Relaxed structures: Fm-3m TiN(100) on Pm-3m HfRu(100)

5 cells of TiN(100) on 4 of HfRu(100), with [031] along [010]; the film is strained by −3.8% and −3.8% in the plane and +1.5% along its normal. The learned potential PET-MAD placed the film on the substrate, for up to three pairs of terminations. DFT then relaxed up to 6 Å on each side of the interface, with the rest of the substrate held and the rest of the film rigid, and the same atoms of each slab alone.

The interface (16 Hf, 30 N, 16 Ru and 30 Ti atoms), relaxed in r2SCAN+rVV10:
92
Lattice="6.4389 0 0 0 6.4389 0 0 0 38.4" pbc="T T F"
Hf 0.003 0.003 7.142
Hf 3.222 0.003 7.142
Hf 0.003 3.223 7.142
Hf 3.222 3.223 7.142
Ru 1.61 1.608 8.681
Ru 4.83 1.608 8.681
Ru 1.61 4.827 8.681
Ru 4.83 4.827 8.681
Hf 0.003 0 10.369
Hf 3.222 0 10.369
Hf 0.003 3.219 10.369
Hf 3.222 3.219 10.369
Ru 1.61 1.61 11.971
Ru 4.829 1.61 11.971
Ru 1.61 4.829 11.971
Ru 4.829 4.829 11.971
Hf -0.001 0 13.616
Hf 3.219 0 13.591
Hf -0.001 3.22 13.591
Hf 3.219 3.22 13.579
Ru 1.603 1.602 15.174
Ru 4.837 1.604 15.174
Ru 1.6 4.835 15.174
Ru 4.834 4.838 15.174
Hf 3.218 0.001 16.813
Hf 3.218 3.22 16.771
Hf 6.438 3.22 16.813
Hf 6.437 0.001 16.929
Ru 1.815 1.537 18.287
Ru 4.901 1.817 18.287
Ru 1.535 4.623 18.287
Ru 4.621 4.903 18.287
Ti 3.217 3.22 20.084
Ti 4.509 0.586 20.431
N 2.537 1.312 20.391
Ti 0.583 1.928 20.43
N 5.126 2.541 20.391
N 1.308 3.9 20.391
Ti 5.851 4.513 20.43
N 3.896 5.13 20.391
Ti 1.924 5.855 20.431
N 6.436 0.001 20.621
N 4.495 0.637 22.544
N 0.633 1.942 22.544
N 3.216 3.22 22.491
N 5.8 4.498 22.544
N 1.939 5.803 22.544
Ti 6.436 0.001 22.634
Ti 2.568 1.315 22.615
Ti 5.122 2.572 22.615
Ti 1.311 3.869 22.615
Ti 3.865 5.126 22.615
Ti 4.502 0.644 24.695
N 2.574 1.29 24.738
Ti 0.64 1.935 24.695
N 5.148 2.578 24.738
Ti 3.216 3.22 24.711
N 1.286 3.863 24.738
Ti 5.793 4.506 24.695
N 3.859 5.152 24.738
Ti 1.931 5.797 24.695
N 6.436 0.001 24.772
Ti 6.436 0.002 26.887
N 4.506 0.645 26.857
Ti 2.573 1.29 26.887
N 0.643 1.933 26.857
Ti 5.149 2.578 26.887
N 3.218 3.221 26.857
Ti 1.285 3.865 26.887
N 5.794 4.509 26.857
Ti 3.861 5.153 26.887
N 1.93 5.796 26.857
N 6.435 0 29.012
Ti 4.502 0.644 28.992
N 2.572 1.288 29.012
Ti 0.638 1.931 28.992
N 5.147 2.575 29.012
Ti 3.214 3.219 28.992
N 1.284 3.863 29.012
Ti 5.789 4.507 28.992
N 3.859 5.151 29.012
Ti 1.926 5.795 28.992
Ti 6.436 0 31.03
Ti 2.572 1.288 31.03
Ti 5.148 2.575 31.03
Ti 1.284 3.863 31.03
Ti 3.86 5.151 31.03
N 4.505 0.645 31.256
N 0.641 1.933 31.256
N 3.217 3.221 31.256
N 5.793 4.509 31.256
N 1.929 5.797 31.256

The strained slab of Fm-3m TiN(100) alone (30 N and 30 Ti atoms), relaxed in r2SCAN+rVV10:
60
Lattice="6.4389 0 0 0 6.4389 0 0 0 24" pbc="T T F"
N 6.436 0.003 6.559
N 2.573 1.291 6.559
N 5.149 2.578 6.559
N 1.285 3.866 6.559
N 3.861 5.154 6.559
Ti 4.505 0.647 6.769
Ti 0.641 1.934 6.769
Ti 3.217 3.222 6.769
Ti 5.792 4.51 6.769
Ti 1.929 5.798 6.769
Ti 6.436 0.003 8.821
N 4.505 0.647 8.76
Ti 2.573 1.291 8.821
N 0.641 1.935 8.76
Ti 5.149 2.579 8.821
N 3.217 3.222 8.76
Ti 1.285 3.866 8.821
N 5.792 4.51 8.76
Ti 3.861 5.154 8.821
N 1.929 5.798 8.76
Ti 4.505 0.647 10.865
Ti 0.642 1.935 10.865
Ti 3.217 3.223 10.865
Ti 5.793 4.51 10.865
Ti 1.929 5.798 10.865
N 6.437 0.003 10.958
N 2.573 1.291 10.958
N 5.149 2.579 10.958
N 1.286 3.867 10.958
N 3.861 5.154 10.958
Ti 6.436 0.004 13.089
N 4.506 0.647 13.059
Ti 2.573 1.292 13.089
N 0.643 1.935 13.059
Ti 5.149 2.579 13.089
N 3.218 3.223 13.059
Ti 1.285 3.867 13.089
N 5.794 4.51 13.059
Ti 3.861 5.155 13.089
N 1.93 5.798 13.059
N 6.435 0.002 15.214
Ti 4.501 0.645 15.194
N 2.571 1.29 15.214
Ti 0.638 1.933 15.194
N 5.147 2.577 15.214
Ti 3.214 3.221 15.194
N 1.284 3.865 15.214
Ti 5.789 4.509 15.194
N 3.859 5.153 15.214
Ti 1.926 5.797 15.194
Ti 6.436 0.002 17.232
Ti 2.572 1.29 17.232
Ti 5.148 2.577 17.232
Ti 1.284 3.865 17.232
Ti 3.86 5.153 17.232
N 4.505 0.647 17.458
N 0.641 1.935 17.458
N 3.217 3.223 17.458
N 5.792 4.511 17.458
N 1.929 5.798 17.458

The interface (16 Hf, 30 N, 16 Ru and 30 Ti atoms), relaxed in r2SCAN+rVV10:
92
Lattice="6.4389 0 0 0 6.4389 0 0 0 38.4" pbc="T T F"
Ru 1.609 1.605 7.042
Ru 4.829 1.605 7.042
Ru 1.609 4.825 7.042
Ru 4.829 4.825 7.042
Hf 0.001 3.216 8.343
Hf 3.22 3.216 8.343
Hf 0.001 6.435 8.343
Hf 3.22 6.435 8.343
Ru 1.611 1.608 10.059
Ru 4.83 1.608 10.059
Ru 1.611 4.827 10.059
Ru 4.83 4.827 10.059
Hf 0 0 11.598
Hf 3.219 0 11.598
Hf 0 3.219 11.598
Hf 3.219 3.219 11.598
Ru 1.609 1.609 13.225
Ru 4.829 1.609 13.239
Ru 4.829 4.828 13.225
Ru 1.609 4.828 13.256
Hf 3.207 0.014 14.84
Hf 0.009 3.203 14.84
Hf 3.234 3.229 14.839
Hf 6.422 6.427 14.84
Ru 1.608 1.609 16.341
Ru 4.827 4.827 16.341
Ru 4.827 1.608 16.497
Ru 1.608 4.828 16.568
Hf 0.346 2.85 18.15
Hf 3.583 3.566 18.149
Hf 2.868 0.365 18.15
Hf 6.069 6.088 18.15
N 2.289 0.315 20.38
N 0.921 2.898 20.38
N 3.533 4.142 20.379
N 6.117 5.51 20.38
N 4.825 1.606 20.513
Ti 1.605 4.826 20.556
Ti 0.335 0.988 20.663
Ti 2.876 2.225 20.663
Ti 5.443 3.555 20.663
Ti 4.207 6.096 20.663
N 1.605 4.825 22.639
Ti 2.256 0.31 22.676
N 0.319 0.963 22.696
Ti 4.824 1.606 22.71
N 2.891 2.249 22.696
Ti 0.954 2.902 22.676
N 5.468 3.54 22.696
Ti 3.528 4.175 22.676
Ti 6.121 5.476 22.676
N 4.181 6.111 22.696
N 2.249 0.317 24.831
Ti 0.321 0.961 24.806
Ti 2.889 2.251 24.806
N 0.961 2.895 24.831
Ti 5.47 3.541 24.807
N 3.536 4.182 24.831
Ti 1.605 4.825 24.808
N 6.113 5.469 24.831
Ti 4.179 6.11 24.807
N 4.824 1.606 24.855
Ti 2.248 0.318 26.989
N 0.318 0.961 26.959
Ti 4.824 1.606 26.989
N 2.894 2.249 26.959
Ti 0.961 2.894 26.989
N 5.469 3.537 26.959
Ti 3.536 4.182 26.989
N 1.606 4.825 26.959
Ti 6.112 5.469 26.989
N 4.181 6.112 26.959
N 2.247 0.316 29.114
Ti 0.314 0.96 29.095
N 4.822 1.604 29.114
Ti 2.889 2.248 29.095
N 0.959 2.892 29.114
Ti 5.465 3.535 29.095
N 3.535 4.179 29.114
Ti 1.601 4.823 29.095
N 6.11 5.467 29.114
Ti 4.177 6.111 29.095
Ti 2.248 0.316 31.132
Ti 4.823 1.604 31.132
Ti 0.96 2.892 31.132
Ti 3.535 4.179 31.132
Ti 6.111 5.467 31.132
N 0.317 0.962 31.358
N 2.892 2.249 31.358
N 5.468 3.537 31.358
N 1.605 4.825 31.358
N 4.18 6.113 31.358
